Relaxed structures from a DFT study of a Si vacancy near the interface of SiO2 on Si(110)

They can include metastable forms and reference structures, such as a clean host or a free molecule. Learned potentials proposed many of the starting structures, and made any amorphous part.

A periodic cell (H6O73Si151, charge -2), relaxed in r2SCAN:
230
Lattice="10.8886 0 0 0 11.5491 0 -0.1241 0.8352 31.0585" pbc="T T T"
Si 1.488 4.1 0.558
Si 1.47 0.325 0.658
Si 7.898 2.164 0.668
Si 2.838 6.049 0.712
Si 7.926 6.09 0.68
Si 1.404 7.899 0.714
Si 2.881 2.208 0.797
Si 2.689 9.873 0.758
Si 8.038 9.931 0.837
Si 6.593 0.214 0.863
Si 6.643 4.139 0.907
Si 6.65 8.043 0.893
Si 10.865 0.307 2.536
Si 9.459 2.207 2.489
Si -0.007 4.12 2.466
Si 9.475 6.043 2.502
Si 10.845 7.959 2.591
Si 4.036 6.04 2.732
Si 3.955 9.89 2.746
Si 9.504 9.914 2.656
Si 5.314 0.256 2.798
Si 4.02 2.216 2.821
Si 5.346 7.998 2.812
Si 5.377 4.125 2.855
Si 8.141 2.204 4.521
Si 1.246 4.13 4.513
Si 8.145 6.043 4.527
Si 1.252 0.292 4.557
Si 6.772 0.276 4.624
Si 2.62 6.044 4.594
Si 1.256 7.963 4.579
Si 6.782 7.975 4.646
Si 2.593 9.902 4.634
Si 8.139 9.904 4.595
Si 2.605 2.214 4.652
Si 6.787 4.126 4.702
Si 5.378 0.281 6.532
Si 10.807 0.285 6.508
Si 4.014 2.214 6.538
Si 9.446 2.208 6.502
Si 10.808 4.129 6.472
Si 4.015 6.04 6.506
Si 9.444 6.046 6.509
Si 5.379 7.973 6.547
Si 10.807 7.966 6.521
Si 3.999 9.903 6.536
Si 9.465 9.901 6.528
Si 5.399 4.128 6.63
Si 1.279 0.296 8.442
Si 6.743 0.283 8.449
Si 2.654 2.208 8.443
Si 1.279 4.128 8.411
Si 2.657 6.048 8.423
Si 1.283 7.957 8.447
Si 8.095 9.899 8.44
Si 8.083 2.225 8.455
Si 8.083 6.031 8.462
Si 6.74 7.968 8.469
Si 2.64 9.901 8.476
Si 6.697 4.128 8.626
Si 4.03 2.219 10.339
Si 10.795 4.133 10.345
Si 4.035 6.03 10.327
Si 9.497 9.899 10.335
Si 5.397 0.287 10.371
Si 10.785 0.32 10.37
Si 9.37 2.25 10.44
Si 9.373 6.014 10.443
Si 10.792 7.935 10.376
Si 5.401 7.96 10.4
Si 4.056 9.897 10.37
Si 5.381 4.124 10.652
Si 2.688 2.183 12.246
Si 1.346 4.133 12.217
Si 2.705 6.071 12.243
Si 8.163 9.89 12.25
Si 1.328 11.818 12.243
Si 1.336 7.981 12.256
Si 6.819 7.974 12.305
Si 2.693 9.902 12.285
Si 6.822 11.811 12.257
Si 7.931 2.336 12.39
Si 7.942 5.9 12.391
Si 6.15 4.093 13.152
Si 4.33 2.343 13.92
Si 4.328 5.93 13.947
Si 9.538 2.18 14.109
Si -0.019 4.128 14.128
Si 9.522 6.085 14.128
Si 5.417 11.831 14.121
Si 0.012 7.981 14.188
Si 5.414 7.993 14.188
Si 4.069 9.911 14.22
Si 9.533 9.894 14.175
Si 0.005 11.818 14.169
Si 6.853 4.091 15.646
Si 2.957 2.22 15.871
Si 1.564 4.108 15.88
Si 2.884 6.023 15.85
Si 8.251 2.222 16.049
Si 8.113 6.035 15.999
Si 8.106 9.909 16.046
Si 1.453 11.9 16.038
Si 6.822 11.867 16.019
Si 1.426 7.938 16.079
Si 6.742 7.981 16.162
Si 2.725 9.908 16.161
Si 5.598 4.108 17.68
Si 0.268 4.192 17.767
Si 4.129 5.937 17.829
Si 9.594 5.943 17.77
Si 4.228 2.219 17.864
Si 9.725 2.339 17.905
Si 10.779 7.966 17.917
Si 9.511 9.987 17.902
Si 5.512 11.796 17.962
Si 0.064 11.855 17.971
Si 5.317 7.921 18.115
Si 4.044 9.975 18.149
H 3.313 2.337 19.043
O 6.586 4.138 19.023
O 8.837 2.776 19.243
O 1.036 4.327 19.247
O 8.828 5.527 19.193
O 3.243 5.776 19.218
O 8.658 10.124 19.334
O 6.498 11.702 19.298
O 0.935 11.631 19.366
Si 8.076 4.157 19.629
O 6.094 7.619 19.577
O 3.193 10.285 19.56
Si 1.999 5.297 20.11
Si 0.369 7.906 20.195
Si 7.505 10.835 20.206
Si 1.807 10.662 20.323
O 1.215 6.594 20.677
O 1.077 9.277 20.718
H 9.95 7.846 20.881
O 6.737 9.672 21.046
Si 6.135 8.172 21.08
O 8.086 4.185 21.237
O 8.116 11.865 21.304
O 2.522 4.493 21.412
O 1.951 11.441 21.737
O 4.66 8.248 21.778
O 6.975 7.192 22.093
O 4.957 3.948 22.346
O 3.089 2.084 22.37
Si 3.355 3.674 22.486
Si 8.663 4.574 22.673
Si 7.701 0.792 22.784
O 6.613 1.979 22.802
O 9.169 6.119 22.808
Si 2.068 0.965 22.929
O 9.899 3.649 23.13
Si 8.096 7.247 23.272
O 0.693 1.679 23.419
Si 6.075 3.381 23.382
Si 4.463 8.334 23.378
O 8.431 8.839 23.447
O 9.019 1.21 23.604
O 7.355 4.343 23.629
O 6.997 11.124 23.552
O 3.227 9.286 23.758
Si 10.181 2.271 23.936
O 2.922 4.054 24.017
O 4.101 6.865 23.987
O 5.831 8.889 24.062
Si 7.24 9.684 24.193
O 2.664 11.777 24.254
H 0.435 9.158 24.386
O 0.795 10.013 24.625
Si 2.39 10.257 24.746
O 5.311 3.242 24.82
O 7.813 6.843 24.843
Si 3.863 3.786 25.316
O 10.1 2.574 25.541
Si 3.583 6.692 25.516
O 1.979 6.964 25.624
O 7.62 9.915 25.75
O 10.264 7.167 25.937
O 3.971 5.221 26.073
Si 8.783 6.488 26.093
O 9.047 4.895 26.151
O 3.211 2.681 26.285
O 2.869 10.025 26.285
H 6.683 12.241 26.274
O 4.344 7.824 26.373
Si 9.449 3.445 26.742
Si 0.791 7.044 26.72
Si 6.782 10.87 26.774
O 5.322 10.242 26.949
Si 4.067 9.263 27.062
O 8.124 2.801 27.434
O 8.101 7.049 27.447
O 1.354 1.303 27.599
Si 2.632 2.278 27.727
O 0.874 5.757 27.669
O 1.013 8.303 27.696
O 10.478 3.581 27.99
O 7.478 10.857 28.233
O 9.853 12.02 28.381
O 2.171 3.63 28.499
O 9.684 9.418 28.522
O 3.739 1.489 28.61
Si 0.789 4.464 28.612
O 3.847 8.902 28.627
O 7.364 4.956 28.725
Si 7.441 3.358 28.801
Si 7.388 6.555 28.809
Si 0.531 12.119 28.78
O 5.915 2.846 28.878
O 5.873 7.133 28.883
Si 0.359 9.175 28.874
O 1.109 10.611 28.936
Si 8.92 10.795 28.911
Si 4.782 2.058 29.71
Si 4.728 7.996 29.651
O 8.283 2.923 30.127
O 8.256 6.989 30.119
O 0.662 1.33 30.203
O 0.545 4.867 30.157
O 0.474 8.501 30.334
O 3.715 7.01 30.442
O 8.816 10.872 30.513
O 5.5 0.892 30.565
O 3.963 3.028 30.71
O 5.488 8.996 30.663
H 3.5 10.708 30.667
H 5.547 5.033 30.843

A periodic cell (H6O73Si151, charge -1, net moment 1 μB), relaxed in r2SCAN:
230
Lattice="10.8886 0 0 0 11.5491 0 -0.1241 0.8352 31.0585" pbc="T T T"
Si 1.509 4.125 0.547
Si 1.488 0.351 0.636
Si 7.918 2.195 0.65
Si 2.856 6.077 0.694
Si 7.951 6.12 0.655
Si 1.427 7.93 0.69
Si 2.712 9.904 0.73
Si 2.898 2.233 0.786
Si 8.057 9.962 0.822
Si 6.618 0.247 0.856
Si 6.662 4.17 0.866
Si 6.673 8.072 0.873
Si -0.002 0.344 2.519
Si 9.484 2.244 2.468
Si 0.014 4.157 2.451
Si 9.503 6.085 2.468
Si 10.869 8.002 2.565
Si 9.526 9.953 2.638
Si 4.057 6.08 2.713
Si 3.979 9.931 2.719
Si 5.338 0.294 2.787
Si 4.041 2.25 2.809
Si 5.392 4.161 2.804
Si 5.367 8.037 2.79
Si 1.275 0.337 4.539
Si 8.166 2.248 4.496
Si 1.271 4.172 4.495
Si 8.168 6.093 4.478
Si 1.284 8.016 4.546
Si 6.8 0.321 4.608
Si 2.626 2.255 4.643
Si 6.814 4.172 4.632
Si 2.636 6.091 4.569
Si 6.803 8.025 4.624
Si 2.619 9.953 4.606
Si 8.166 9.951 4.58
Si 9.485 6.106 6.439
Si 5.408 0.335 6.515
Si 10.838 0.344 6.497
Si 4.037 2.262 6.529
Si 9.471 2.256 6.479
Si 5.413 4.183 6.531
Si 10.834 4.176 6.451
Si 4.031 6.094 6.474
Si 5.391 8.031 6.519
Si 10.842 8.025 6.486
Si 4.019 9.971 6.51
Si 9.495 9.957 6.515
Si 6.76 0.33 8.442
Si 8.094 2.277 8.424
Si 1.304 4.168 8.393
Si 2.68 6.093 8.4
Si 8.124 6.101 8.365
Si 1.335 8.029 8.4
Si 6.757 8.023 8.433
Si 8.118 9.949 8.424
Si 2.654 9.982 8.447
Si 1.286 0.384 8.455
Si 2.71 2.276 8.467
Si 6.738 4.2 8.473
Si 10.801 4.177 10.317
Si 4.078 6.072 10.292
Si 9.464 6.12 10.302
Si -0.022 8.011 10.322
Si 9.507 9.947 10.332
Si 5.402 0.337 10.363
Si 10.752 0.393 10.383
Si 4.132 2.331 10.368
Si 5.397 8.028 10.356
Si 4.045 9.957 10.351
Si 9.299 2.348 10.462
Si 5.562 4.262 10.513
Si 7.962 5.916 12.096
Si 2.701 2.198 12.23
Si 1.329 4.123 12.209
Si 2.735 6.024 12.209
Si 6.816 7.975 12.242
Si 8.156 9.91 12.245
Si 1.32 11.834 12.239
Si 1.351 7.954 12.25
Si 2.679 9.894 12.272
Si 6.778 11.833 12.276
Si 7.816 2.398 12.47
Si 5.781 3.81 13.827
Si 4.297 5.855 13.974
Si 9.417 6.008 14
Si 4.14 2.119 14.09
Si 9.482 2.176 14.13
Si -0.051 4.106 14.116
Si -0.04 7.9 14.15
Si 5.444 7.898 14.163
Si 4.032 9.796 14.216
Si 9.517 9.853 14.165
Si 5.399 11.703 14.16
Si -0.036 11.796 14.157
Si 1.493 4.059 15.912
Si 2.856 5.944 15.891
Si 8.092 5.979 15.939
Si 2.813 2.121 16.023
Si 6.819 4.004 15.958
Si 8.098 9.839 16.049
Si 8.239 2.128 16.096
Si 1.363 7.856 16.069
Si 1.351 11.804 16.071
Si 6.797 11.784 16.054
Si 6.725 7.916 16.163
Si 2.671 9.822 16.156
Si 0.213 4.143 17.815
Si 9.536 5.883 17.754
Si 5.495 4.033 17.917
Si 4.073 5.903 17.897
Si 10.747 7.889 17.946
Si 9.467 9.906 17.931
Si 4.146 2.12 17.975
Si 9.686 2.274 17.954
Si 5.471 11.721 17.989
Si 0 11.774 18.021
Si 5.303 7.868 18.129
Si 3.997 9.901 18.151
O 8.649 5.475 19.1
H 3.249 2.161 19.171
O 8.731 2.726 19.231
O 3.11 5.858 19.235
O 6.443 4.043 19.28
O 0.998 4.283 19.281
O 8.595 10.039 19.342
O 6.457 11.637 19.316
O 0.904 11.563 19.386
O 6.092 7.599 19.582
O 3.152 10.208 19.557
Si 8.005 4.106 19.684
Si 1.93 5.278 20.159
Si 0.31 7.862 20.239
Si 7.474 10.786 20.231
Si 1.784 10.604 20.348
O 1.047 9.222 20.745
O 1.092 6.525 20.756
H 9.865 7.851 20.872
Si 6.125 8.131 21.1
O 6.707 9.639 21.083
O 8.208 4.17 21.265
O 8.111 11.834 21.291
O 2.535 4.471 21.414
O 1.96 11.411 21.736
O 4.644 8.192 21.778
O 6.984 7.157 22.095
O 4.971 3.939 22.345
O 3.102 2.063 22.354
Si 3.373 3.651 22.492
Si 8.718 4.576 22.718
Si 7.716 0.789 22.774
O 6.635 1.982 22.778
O 9.199 6.13 22.829
Si 2.086 0.944 22.927
O 9.957 3.667 23.188
Si 8.103 7.241 23.28
O 0.714 1.66 23.419
Si 6.098 3.377 23.379
Si 4.455 8.312 23.381
O 8.424 8.835 23.437
O 9.043 1.22 23.569
O 7.381 4.337 23.628
O 7.01 11.13 23.552
O 3.216 9.261 23.749
Si 10.21 2.259 23.951
O 2.942 4.029 24.021
O 4.114 6.844 23.997
O 5.827 8.89 24.038
Si 7.235 9.683 24.187
O 2.688 11.755 24.244
H 0.386 9.171 24.55
O 0.792 10.039 24.602
Si 2.39 10.241 24.741
O 5.338 3.235 24.816
O 7.819 6.837 24.847
Si 3.89 3.774 25.32
Si 3.604 6.681 25.53
O 10.112 2.539 25.556
O 2.001 6.957 25.637
O 7.613 9.908 25.744
O 10.285 7.173 25.916
O 9.083 4.891 26.136
O 3.991 5.208 26.079
Si 8.808 6.484 26.084
O 3.243 2.668 26.289
O 2.867 10 26.276
H 6.696 12.245 26.255
O 4.369 7.819 26.373
Si 9.466 3.439 26.741
Si 0.803 7.045 26.72
Si 6.784 10.876 26.764
O 5.319 10.258 26.934
Si 4.078 9.261 27.054
O 8.13 2.811 27.423
O 8.134 7.053 27.436
O 1.368 1.311 27.589
Si 2.647 2.283 27.728
O 0.867 5.763 27.673
O 1.015 8.31 27.688
O 10.488 3.576 27.994
O 7.481 10.869 28.222
O 9.86 12.035 28.362
O 2.184 3.64 28.489
O 9.688 9.433 28.51
O 3.745 1.498 28.625
Si 0.797 4.465 28.61
O 3.859 8.909 28.62
O 7.38 4.972 28.716
Si 7.451 3.373 28.788
Si 7.412 6.571 28.795
Si 0.537 12.132 28.767
O 5.925 2.863 28.868
O 5.9 7.157 28.871
Si 0.363 9.188 28.862
O 1.113 10.624 28.928
Si 8.927 10.812 28.894
Si 4.752 8.013 29.64
Si 4.797 2.08 29.708
O 8.299 2.939 30.112
O 8.284 7.012 30.1
O 0.667 1.348 30.19
O 0.558 4.873 30.155
O 0.48 8.519 30.324
O 3.746 7.023 30.437
O 8.831 10.899 30.498
O 5.518 0.918 30.567
O 5.506 9.021 30.648
H 3.525 10.742 30.642
O 3.987 3.058 30.71
H 5.581 5.063 30.791

A periodic cell (H6O73Si151, charge -1, net moment 1 μB), relaxed in r2SCAN:
230
Lattice="10.8886 0 0 0 11.5491 0 -0.1241 0.8352 31.0585" pbc="T T T"
Si 1.549 4.11 0.553
Si 1.531 0.338 0.655
Si 7.959 2.185 0.661
Si 2.901 6.06 0.713
Si 7.991 6.107 0.665
Si 1.47 7.913 0.708
Si 2.755 9.888 0.74
Si 2.941 2.222 0.811
Si 8.097 9.95 0.838
Si 6.658 0.235 0.863
Si 6.711 4.158 0.935
Si 6.713 8.059 0.885
Si 0.05 0.33 2.539
Si 9.532 2.228 2.468
Si 0.066 4.137 2.46
Si 9.55 6.059 2.475
Si 0.029 7.977 2.584
Si 9.581 9.935 2.648
Si 4.111 6.055 2.735
Si 4.031 9.909 2.724
Si 5.385 0.276 2.797
Si 4.093 2.236 2.84
Si 5.419 8.015 2.807
Si 5.452 4.143 2.895
Si 8.218 2.228 4.494
Si 1.329 4.146 4.503
Si 8.226 6.056 4.492
Si 1.341 0.318 4.554
Si 6.854 0.299 4.613
Si 2.702 6.057 4.6
Si 1.344 7.985 4.562
Si 6.874 7.994 4.629
Si 2.673 9.925 4.608
Si 8.226 9.931 4.589
Si 2.695 2.24 4.686
Si 6.866 4.147 4.752
Si 9.546 6.069 6.445
Si 0.03 0.322 6.513
Si 5.459 0.307 6.515
Si 9.532 2.223 6.454
Si 0.01 4.14 6.457
Si 4.109 6.048 6.511
Si 0.003 7.992 6.493
Si 5.457 7.988 6.513
Si 4.096 9.923 6.492
Si 9.559 9.938 6.527
Si 4.114 2.249 6.585
Si 5.512 4.151 6.737
Si 1.439 0.341 8.432
Si 6.795 0.311 8.442
Si 8.152 2.245 8.38
Si 1.394 4.128 8.386
Si 2.746 6.057 8.422
Si 8.175 6.059 8.361
Si 1.38 7.989 8.404
Si 6.806 7.981 8.432
Si 2.731 9.917 8.412
Si 8.143 9.921 8.41
Si 2.854 2.275 8.564
Si 6.832 4.18 8.784
Si 5.396 0.303 10.343
Si 9.537 2.171 10.263
Si -0.023 4.127 10.269
Si 4.098 6.045 10.336
Si 9.523 6.069 10.271
Si -0.001 7.977 10.309
Si 5.418 7.975 10.341
Si 4.065 9.909 10.338
Si 9.522 9.893 10.305
Si 0.004 11.803 10.296
Si 4.277 2.384 10.525
Si 6.417 3.975 11.499
Si 7.98 5.889 12.043
Si 8.024 2.217 12.063
Si 2.67 2.16 12.217
Si 1.33 4.105 12.189
Si 2.687 6.037 12.196
Si 6.79 7.929 12.242
Si 1.329 7.967 12.239
Si 8.151 9.85 12.218
Si 1.319 11.792 12.23
Si 6.792 11.764 12.208
Si 2.693 9.88 12.26
Si 5.394 4.068 13.827
Si 9.42 2.208 14.002
Si 9.382 5.994 13.994
Si 4.042 2.166 14.102
Si 10.809 4.106 14.073
Si 4.075 6.022 14.079
Si 10.792 7.916 14.12
Si 9.473 9.865 14.148
Si 5.399 11.804 14.115
Si 10.794 11.818 14.106
Si 5.4 7.957 14.167
Si 4.033 9.877 14.2
Si 6.719 4.072 15.836
Si 1.419 4.083 15.901
Si 8.03 6.014 15.915
Si 2.736 2.145 16.032
Si 8.161 2.196 15.97
Si 2.688 6.035 15.967
Si 8.042 9.881 16.026
Si 1.274 11.839 16.045
Si 6.754 11.835 16.027
Si 1.251 7.924 16.08
Si 2.613 9.872 16.118
Si 6.674 7.957 16.159
Si 9.47 5.915 17.737
Si 5.424 4.084 17.841
Si 0.147 4.176 17.803
Si 9.601 2.32 17.87
Si 3.996 5.948 17.903
Si 10.646 7.939 17.942
Si 9.387 9.947 17.92
Si 4.088 2.164 17.964
Si 5.417 11.77 17.963
Si 10.807 11.811 17.99
Si 5.24 7.909 18.12
Si 3.934 9.95 18.117
O 8.61 2.749 19.13
O 8.596 5.508 19.09
H 3.227 2.22 19.185
O 6.373 4.114 19.206
O 0.954 4.319 19.257
O 3.099 5.861 19.286
O 8.513 10.078 19.327
O 6.38 11.672 19.307
O 0.823 11.617 19.363
O 3.084 10.27 19.516
Si 7.928 4.133 19.633
O 6.029 7.641 19.572
Si 1.876 5.299 20.165
Si 0.248 7.897 20.225
Si 7.399 10.823 20.222
Si 1.715 10.652 20.313
O 1.035 6.559 20.731
O 0.991 9.261 20.704
H 9.814 7.89 20.881
Si 6.071 8.161 21.094
O 6.641 9.674 21.079
O 8.153 4.15 21.216
O 8.049 11.867 21.278
O 2.44 4.488 21.439
O 1.903 11.438 21.71
O 4.597 8.214 21.783
O 6.939 7.184 22.081
O 4.905 3.959 22.33
O 3.051 2.079 22.352
Si 3.308 3.669 22.497
Si 8.663 4.584 22.665
Si 7.663 0.811 22.768
O 6.577 2 22.765
O 9.151 6.136 22.766
Si 2.035 0.955 22.915
O 9.898 3.677 23.157
Si 8.076 7.255 23.253
O 0.662 1.671 23.399
Si 6.045 3.402 23.354
Si 4.428 8.326 23.389
O 8.393 8.851 23.408
O 6.97 11.145 23.547
O 8.988 1.242 23.564
O 7.326 4.369 23.578
O 3.187 9.269 23.768
Si 10.163 2.277 23.932
O 2.9 4.035 24.036
O 4.103 6.853 24.003
O 5.804 8.902 24.04
Si 7.213 9.696 24.173
O 2.639 11.763 24.229
O 0.771 10.039 24.649
H 0.364 9.171 24.665
O 5.309 3.258 24.801
O 7.836 6.849 24.829
Si 2.369 10.254 24.76
Si 3.865 3.784 25.323
O 10.098 2.557 25.538
Si 3.595 6.69 25.536
O 1.993 6.964 25.636
O 7.616 9.914 25.725
O 10.29 7.186 25.931
O 9.084 4.903 26.134
O 3.974 5.216 26.084
Si 8.811 6.496 26.078
O 3.247 2.666 26.297
O 2.881 10.03 26.289
H 6.719 12.248 26.276
O 4.357 7.829 26.382
Si 9.473 3.452 26.738
Si 0.809 7.048 26.732
Si 6.804 10.873 26.767
O 5.336 10.26 26.939
Si 4.086 9.274 27.064
O 8.146 2.818 27.429
O 8.131 7.057 27.431
O 1.388 1.305 27.61
Si 2.666 2.28 27.743
O 0.881 5.766 27.685
O 1.042 8.311 27.699
O 10.508 3.581 27.982
O 7.513 10.844 28.219
O 9.887 12.025 28.379
O 2.203 3.64 28.498
O 9.72 9.419 28.529
O 3.769 1.498 28.636
Si 0.815 4.463 28.616
O 3.882 8.922 28.634
O 7.384 4.973 28.72
Si 7.469 3.376 28.797
Si 7.424 6.571 28.798
Si 0.562 12.126 28.79
O 5.948 2.857 28.878
O 5.916 7.161 28.875
Si 0.396 9.18 28.883
Si 8.954 10.798 28.903
O 1.141 10.618 28.951
Si 4.826 2.069 29.72
Si 4.777 8.021 29.651
O 8.324 2.949 30.117
O 8.303 6.998 30.103
O 0.698 1.34 30.213
O 0.585 4.862 30.167
O 0.523 8.503 30.34
O 3.777 7.026 30.448
O 8.855 10.887 30.505
O 5.557 0.906 30.572
H 3.559 10.729 30.645
O 4.024 3.043 30.729
O 5.545 9.018 30.661
H 5.587 5.052 30.894

A periodic cell (H6O73Si151, charge -1, net moment 1 μB), relaxed in r2SCAN:
230
Lattice="10.8886 0 0 0 11.5491 0 -0.1241 0.8352 31.0585" pbc="T T T"
Si 1.512 4.092 0.553
Si 1.5 0.322 0.656
Si 7.931 2.164 0.654
Si 2.862 6.042 0.716
Si 7.958 6.091 0.671
Si 1.436 7.897 0.717
Si 2.722 9.871 0.749
Si 2.911 2.206 0.8
Si 8.063 9.929 0.839
Si 6.626 0.217 0.858
Si 6.68 4.138 0.91
Si 6.678 8.04 0.892
Si 0.016 0.306 2.539
Si 9.499 2.206 2.474
Si 0.031 4.119 2.465
Si 9.515 6.043 2.49
Si -0.005 7.959 2.596
Si 4.072 6.036 2.738
Si 3.995 9.889 2.736
Si 9.543 9.914 2.653
Si 5.354 0.255 2.797
Si 4.059 2.214 2.826
Si 5.382 7.995 2.815
Si 5.416 4.123 2.861
Si 8.189 2.203 4.505
Si 1.291 4.13 4.509
Si 8.192 6.043 4.512
Si 1.298 0.292 4.556
Si 6.822 0.275 4.617
Si 2.664 6.042 4.605
Si 1.303 7.963 4.578
Si 6.832 7.974 4.641
Si 2.639 9.902 4.626
Si 8.191 9.904 4.597
Si 2.649 2.215 4.662
Si 6.837 4.125 4.703
Si -0.022 0.287 6.512
Si 5.43 0.283 6.522
Si 4.066 2.213 6.549
Si 9.502 2.207 6.478
Si 10.861 4.13 6.466
Si 4.067 6.042 6.517
Si 9.499 6.048 6.487
Si -0.021 7.965 6.526
Si 5.431 7.972 6.537
Si 4.06 9.903 6.516
Si 9.521 9.902 6.534
Si 5.447 4.128 6.633
Si 1.361 0.288 8.436
Si 6.783 0.284 8.444
Si 8.138 2.214 8.421
Si 1.35 4.129 8.396
Si 8.135 6.047 8.429
Si 1.362 7.965 8.445
Si 8.136 9.902 8.435
Si 2.729 2.218 8.474
Si 2.733 6.039 8.454
Si 6.78 7.973 8.464
Si 2.717 9.902 8.456
Si 6.772 4.129 8.618
Si -0.023 0.28 10.349
Si 9.506 2.212 10.337
Si -0.017 4.134 10.315
Si 9.503 6.049 10.342
Si 9.511 9.903 10.342
Si 5.436 0.29 10.369
Si 4.08 2.219 10.413
Si 4.087 6.04 10.398
Si -0.02 7.979 10.36
Si 5.44 7.97 10.398
Si 4.093 9.903 10.375
Si 5.459 4.128 10.658
Si 1.361 4.139 12.22
Si 2.704 2.2 12.304
Si 8.166 2.208 12.288
Si 8.168 6.046 12.297
Si 2.717 6.069 12.293
Si 1.366 7.997 12.268
Si 6.803 7.977 12.326
Si 2.729 9.909 12.29
Si 8.155 9.9 12.263
Si 1.361 11.817 12.255
Si 6.806 11.828 12.279
Si 6.836 4.126 12.743
Si 9.6 2.159 14.131
Si 4.162 2.348 14.127
Si -0.002 4.131 14.129
Si 4.155 5.96 14.137
Si 9.584 6.113 14.152
Si 0.029 8.023 14.195
Si 5.387 7.957 14.22
Si 4.077 9.924 14.231
Si 9.508 9.899 14.183
Si 0.023 11.784 14.177
Si 5.394 11.897 14.153
Si 6.775 4.11 15.383
Si 1.508 4.107 15.92
Si 8.058 6.033 15.927
Si 2.795 2.152 15.997
Si 8.194 2.248 15.982
Si 2.722 6.089 15.961
Si 6.796 11.877 16.03
Si 1.337 8 16.144
Si 8.072 9.918 16.051
Si 1.355 11.84 16.105
Si 6.711 7.99 16.177
Si 2.714 9.91 16.18
Si 5.519 4.119 17.497
Si 9.517 5.934 17.736
Si 0.195 4.197 17.777
Si 4.075 5.948 17.84
Si 4.19 2.226 17.881
Si 9.641 2.354 17.891
Si 10.665 7.973 17.931
Si 9.413 9.977 17.949
Si -0.048 11.836 18.005
Si 5.485 11.815 17.98
Si 5.277 7.926 18.138
Si 4.016 9.992 18.168
O 6.585 4.15 18.776
H 3.405 2.433 19.137
O 8.764 2.784 19.234
O 0.989 4.35 19.234
O 8.759 5.547 19.165
O 3.287 5.666 19.265
O 6.456 11.738 19.322
O 8.536 10.072 19.358
O 0.864 11.669 19.379
O 3.133 10.322 19.546
Si 7.989 4.174 19.564
O 6.045 7.614 19.593
Si 1.981 5.276 20.119
Si 0.324 7.893 20.196
Si 7.422 10.832 20.24
Si 1.744 10.682 20.317
O 1.241 6.618 20.63
O 1.012 9.289 20.663
H 9.934 7.798 20.927
Si 6.058 8.17 21.1
O 6.615 9.688 21.063
O 7.916 4.225 21.17
O 8.074 11.841 21.328
O 2.426 4.463 21.439
O 1.897 11.427 21.74
O 4.58 8.227 21.787
O 6.912 7.194 22.097
O 4.887 3.934 22.332
O 3.042 2.062 22.384
Si 3.29 3.654 22.502
Si 8.561 4.57 22.602
Si 7.648 0.781 22.805
O 6.574 1.98 22.783
O 9.103 6.103 22.751
Si 2.005 0.953 22.934
O 9.784 3.606 23.02
Si 8.058 7.245 23.254
O 0.627 1.687 23.375
Si 6.015 3.376 23.364
Si 4.405 8.326 23.392
O 8.377 8.842 23.415
O 8.961 1.188 23.636
O 7.282 4.358 23.594
O 6.926 11.121 23.567
O 3.175 9.279 23.778
Si 10.115 2.277 23.895
O 2.876 4.039 24.036
O 4.066 6.853 24
O 5.784 8.877 24.059
Si 7.191 9.674 24.188
O 2.577 11.765 24.266
H 0.353 9.124 24.635
O 0.742 10 24.667
O 5.273 3.228 24.808
O 7.819 6.849 24.832
Si 2.337 10.244 24.774
Si 3.834 3.775 25.323
O 10.083 2.621 25.491
Si 3.568 6.68 25.535
O 1.966 6.951 25.644
O 7.595 9.892 25.74
O 10.264 7.194 25.947
O 3.954 5.207 26.083
Si 8.784 6.508 26.088
O 9.052 4.919 26.154
O 3.203 2.664 26.297
O 2.852 10.018 26.302
H 6.696 12.229 26.286
O 4.329 7.815 26.388
Si 9.45 3.461 26.723
Si 0.785 7.042 26.742
Si 6.778 10.854 26.776
O 5.31 10.243 26.951
Si 4.058 9.259 27.071
O 8.128 2.81 27.416
O 8.095 7.065 27.44
O 1.357 1.292 27.616
Si 2.633 2.27 27.743
O 0.85 5.759 27.694
O 1.028 8.298 27.715
O 10.484 3.567 27.972
O 7.483 10.825 28.231
O 9.855 12.008 28.385
O 2.171 3.626 28.509
O 9.696 9.402 28.532
O 3.744 1.489 28.629
Si 0.783 4.45 28.616
O 3.854 8.904 28.642
O 7.376 4.961 28.724
Si 7.453 3.362 28.788
Si 7.399 6.56 28.804
Si 0.531 12.112 28.794
O 5.93 2.845 28.874
O 5.885 7.137 28.89
Si 0.37 9.167 28.892
Si 8.926 10.778 28.908
O 1.112 10.607 28.964
Si 4.802 2.059 29.711
Si 4.744 8 29.657
O 8.302 2.925 30.113
O 8.276 6.991 30.111
O 0.662 1.327 30.218
O 0.545 4.843 30.169
O 0.487 8.492 30.352
O 3.742 7.006 30.455
O 8.83 10.863 30.513
O 5.526 0.894 30.568
O 3.997 3.032 30.722
O 5.507 8.996 30.673
H 3.533 10.707 30.659
H 5.57 5.034 30.858
